Relaxed crystal structures

Na2B4O6(C2O4) (P1), relaxed in r2SCAN:
{"group": "P1", "cell": {"a": 6.512, "b": 6.472, "c": 6.345, "alpha": 98.21, "beta": 102.48, "gamma": 121.38}, "sites": [["Na", "1a", 0.935, 0.381, 0.4], ["Na", "1a", 0.4476, 0.3111, 0.575], ["B", "1a", 0.2211, 0.2508, -0.0416], ["B", "1a", 0.834, 0.9581, 0.0055], ["B", "1a", 0.0989, 0.8318, -0.0752], ["B", "1a", 0.3771, 0.6818, -0.062], ["C", "1a", 0.8003, 0.8396, 0.4617], ["C", "1a", 0.5632, 0.8431, 0.4828], ["O", "1a", 0.2707, 0.0705, -0.0801], ["O", "1a", 1.0223, 0.2064, 0.0305], ["O", "1a", 0.8748, 0.7715, -0.0424], ["O", "1a", 0.3792, 0.4698, 0.9194], ["O", "1a", 0.605, 0.9128, 0.0054], ["O", "1a", 0.1478, 0.6515, -0.0986], ["O", "1a", 0.9844, 0.0403, 0.4477], ["O", "1a", 0.5759, 0.0423, 0.4789], ["O", "1a", 0.7876, 0.6398, 0.4644], ["O", "1a", 0.3836, 0.6442, 0.5033]]}

Na2B4O6(C2O4) (P1), relaxed in r2SCAN:
{"group": "P1", "cell": {"a": 6.332, "b": 6.364, "c": 7.713, "alpha": 106.53, "beta": 90.57, "gamma": 118.83}, "sites": [["Na", "1a", 0.6667, 0.3333, 0], ["Na", "1a", 0.7242, 0.7887, 0.5389], ["B", "1a", 0.1587, 0.2496, 0.0256], ["B", "1a", 0.7871, 1.0034, 0.1381], ["B", "1a", 0.0536, 0.8396, 0.0211], ["B", "1a", 0.3424, 0.6828, 0.0134], ["C", "1a", 0.7144, 1.3187, 0.6229], ["C", "1a", -0.2798, 0.2623, 0.4143], ["O", "1a", 0.1927, 0.0444, -0.0362], ["O", "1a", 0.9635, 0.2323, 0.1019], ["O", "1a", 0.8693, 0.8224, 0.1146], ["O", "1a", 0.3487, 0.469, 0.0113], ["O", "1a", 0.5486, 0.9044, 0.0344], ["O", "1a", 0.1142, 0.6554, -0.0049], ["O", "1a", 0.7012, 0.1557, 0.6899], ["O", "1a", -0.2338, 0.0796, 0.3423], ["O", "1a", 0.6835, 0.3845, 0.3326], ["O", "1a", -0.2791, 0.5228, 0.7037]]}

Na2B4O6(C2O4) (Pm), relaxed in r2SCAN:
{"group": "Pm", "cell": {"a": 6.591, "b": 7.429, "c": 6.39, "beta": 119.01}, "sites": [["Na", "1a", 0.6667, 0, 0.3333], ["Na", "1b", 0.7316, 0.5, 0.6258], ["B", "1a", 0.1634, 0, 0.2492], ["B", "1a", 0.7664, 0, 0.9485], ["B", "1a", 0.0648, 0, 0.8423], ["B", "1a", 0.3414, 0, 0.6865], ["C", "2c", 0.7346, 0.3943, 0.1289], ["O", "1a", 0.2313, 0, 0.0772], ["O", "1a", 0.9366, 0, 0.188], ["O", "1a", 0.8335, 0, 0.7729], ["O", "1a", 0.3474, 0, 0.4756], ["O", "1a", 0.5385, 0, 0.8983], ["O", "1a", 0.1257, 0, 0.6685], ["O", "2c", 0.7163, 0.3168, 0.2942], ["O", "2c", 0.7527, 0.3214, -0.0395]]}

NaBO2 (R-3m), relaxed in r2SCAN:
{"group": "R-3m", "cell": {"a": 3.462, "c": 15.341}, "sites": [["Na", "3a", 0, 0, 0], ["B", "3b", 0, 0, 0.5], ["O", "6c", 0, 0, 0.418]]}

Y2B4O8(C2O4) (P-1), relaxed in r2SCAN:
{"group": "P-1", "cell": {"a": 4.154, "b": 7.519, "c": 8.084, "alpha": 91.69, "beta": 80.02, "gamma": 102.53}, "sites": [["Y", "1e", 0.5, 0.5, 0], ["Y", "1b", 0, 0, 0.5], ["B", "2i", 0.1609, 0.4147, 0.7134], ["B", "2i", 0.6586, 0.3002, 0.5864], ["C", "2i", 0.099, 0.0555, 0.0666], ["O", "2i", 0.4997, 0.4136, 0.6933], ["O", "2i", 0.9971, 0.3186, 0.5926], ["O", "2i", 0.0391, 0.5004, 0.8457], ["O", "2i", 0.5376, 0.171, 0.4862], ["O", "2i", 0.3173, 0.1942, 0.0148], ["O", "2i", 1.0268, -0.0038, 0.2141]]}

ScB2CO6 (P-1), relaxed in r2SCAN:
{"group": "P-1", "cell": {"a": 4.308, "b": 6.893, "c": 7.508, "alpha": 92.95, "beta": 84.16, "gamma": 97.94}, "sites": [["Sc", "1e", 0.5, 0.5, 0], ["Sc", "1b", 0, 0, 0.5], ["B", "2i", 0.0546, 0.4348, 0.7297], ["B", "2i", 0.5457, 0.2972, 0.6053], ["C", "2i", 0.112, 0.0676, 0.0607], ["O", "2i", 0.7232, 0.4094, 0.7308], ["O", "2i", 0.2228, 0.3146, 0.6099], ["O", "2i", 0.1811, 0.5645, 0.8438], ["O", "2i", 0.6628, 0.1753, 0.4865], ["O", "2i", 0.2945, 0.2014, -0.0161], ["O", "2i", 0.0963, 1.0306, 0.2227]]}

Lu2B4O8(C2O4) (P-1), relaxed in r2SCAN:
{"group": "P-1", "cell": {"a": 4.133, "b": 7.447, "c": 7.98, "alpha": 92.26, "beta": 79.72, "gamma": 103.35}, "sites": [["Lu", "1e", 0.5, 0.5, 0], ["Lu", "1b", 0, 0, 0.5], ["B", "2i", 0.1577, 0.4137, 0.7136], ["B", "2i", 0.6537, 0.2978, 0.5834], ["C", "2i", 0.0987, 0.0566, 0.0682], ["O", "2i", 0.4979, 0.4125, 0.694], ["O", "2i", 0.9926, 0.3136, 0.5914], ["O", "2i", 0.0366, 0.5024, 0.8467], ["O", "2i", 0.5307, 0.1703, 0.4783], ["O", "2i", 0.321, 0.1977, 0.017], ["O", "2i", 0.0222, 0.996, 0.2171]]}

Na5B3O6(C2O4) (P-1), relaxed in r2SCAN:
{"group": "P-1", "cell": {"a": 8.627, "b": 6.206, "c": 6.735, "alpha": 64.66, "beta": 52.34, "gamma": 68.05}, "sites": [["Na", "1g", 0, 0.5, 0.5], ["Na", "2i", 0.7859, 0.1056, 0.579], ["Na", "2i", 0.4101, 0.2827, 0.512], ["B", "1c", 0, 0.5, 0], ["B", "2i", 0.5959, 0.6752, 0.0001], ["C", "2i", 0.9422, 0.9974, 0.1462], ["O", "2i", 0.0426, 0.9244, 0.248], ["O", "2i", 0.7583, 0.0681, 0.26], ["O", "2i", 0.5119, 0.6668, 0.2348], ["O", "2i", 0.6806, 0.6948, 0.763], ["O", "2i", 0.9132, 0.4889, 0.2364]]}

ScB2CO6 (P1), relaxed in r2SCAN:
{"group": "P1", "cell": {"a": 4.222, "b": 7.041, "c": 7.47, "alpha": 93.62, "beta": 82.12, "gamma": 99.43}, "sites": [["Sc", "1a", 0.51, 0.495, 0.98], ["Sc", "1a", 0.0005, -0.0032, 0.4936], ["B", "1a", 0.9992, 0.4243, 0.7084], ["B", "1a", 0.4869, 0.283, 0.5831], ["B", "1a", 0.8772, 0.5778, 0.263], ["B", "1a", 0.3773, 0.6994, 0.3866], ["C", "1a", 0.1077, 0.0695, 0.0509], ["C", "1a", 0.8767, 0.9385, 0.9294], ["O", "1a", 0.6728, 0.418, 0.6858], ["O", "1a", 0.1734, 0.3212, 0.5753], ["O", "1a", 0.0838, 0.5104, 0.8606], ["O", "1a", 0.5589, 0.1211, 0.5021], ["O", "1a", 0.217, 0.6114, 0.2422], ["O", "1a", 0.7124, 0.7107, 0.3708], ["O", "1a", 0.7223, 0.4262, 0.1823], ["O", "1a", 0.2203, 0.7743, 0.5309], ["O", "1a", 0.3025, 0.1981, 0.9691], ["O", "1a", 0.0846, 0.0369, 0.215], ["O", "1a", 0.7024, 0.7921, -0.0044], ["O", "1a", 0.8781, 0.9939, 0.774]]}

Lu2B4O8(C2O4) (P-1), relaxed in r2SCAN:
{"group": "P-1", "cell": {"a": 4.216, "b": 6.103, "c": 9.172, "alpha": 91.06, "beta": 89.2, "gamma": 75.14}, "sites": [["Lu", "2i", 0.8906, 0.9125, 0.1813], ["B", "2i", 0.6053, 0.5304, 0.1792], ["B", "2i", 0.1906, 0.3202, 0.1373], ["C", "2i", 0.081, 0.0947, 0.4799], ["O", "2i", 0.9419, 0.5137, 0.1711], ["O", "2i", 0.5094, 0.3287, 0.1704], ["O", "2i", 0.419, 0.7416, 0.1841], ["O", "2i", 0.1411, 0.1465, 0.0587], ["O", "2i", 1.0802, 0.1385, 0.3465], ["O", "2i", 0.802, 0.814, 0.4187]]}

Lu2B4O8(C2O4) (C2), relaxed in r2SCAN:
{"group": "C2", "cell": {"a": 11.957, "b": 4.196, "c": 10.871, "beta": 121.2}, "sites": [["Lu", "4c", 0.8746, 0.787, 0.1777], ["B", "4c", 0.5556, 0.8434, 0.1634], ["B", "4c", 0.6401, 0.3438, 0.1175], ["C", "4c", 0.9319, 0.7965, 0.49], ["O", "4c", 0.5628, 0.173, 0.1533], ["O", "4c", 0.6318, 0.6701, 0.1256], ["O", "4c", 0.4653, 0.7501, 0.1917], ["O", "4c", 0.7159, 0.2307, 0.0705], ["O", "4c", 0.8379, 0.8183, 0.3612], ["O", "4c", 0.0735, 0.7732, 0.3995]]}
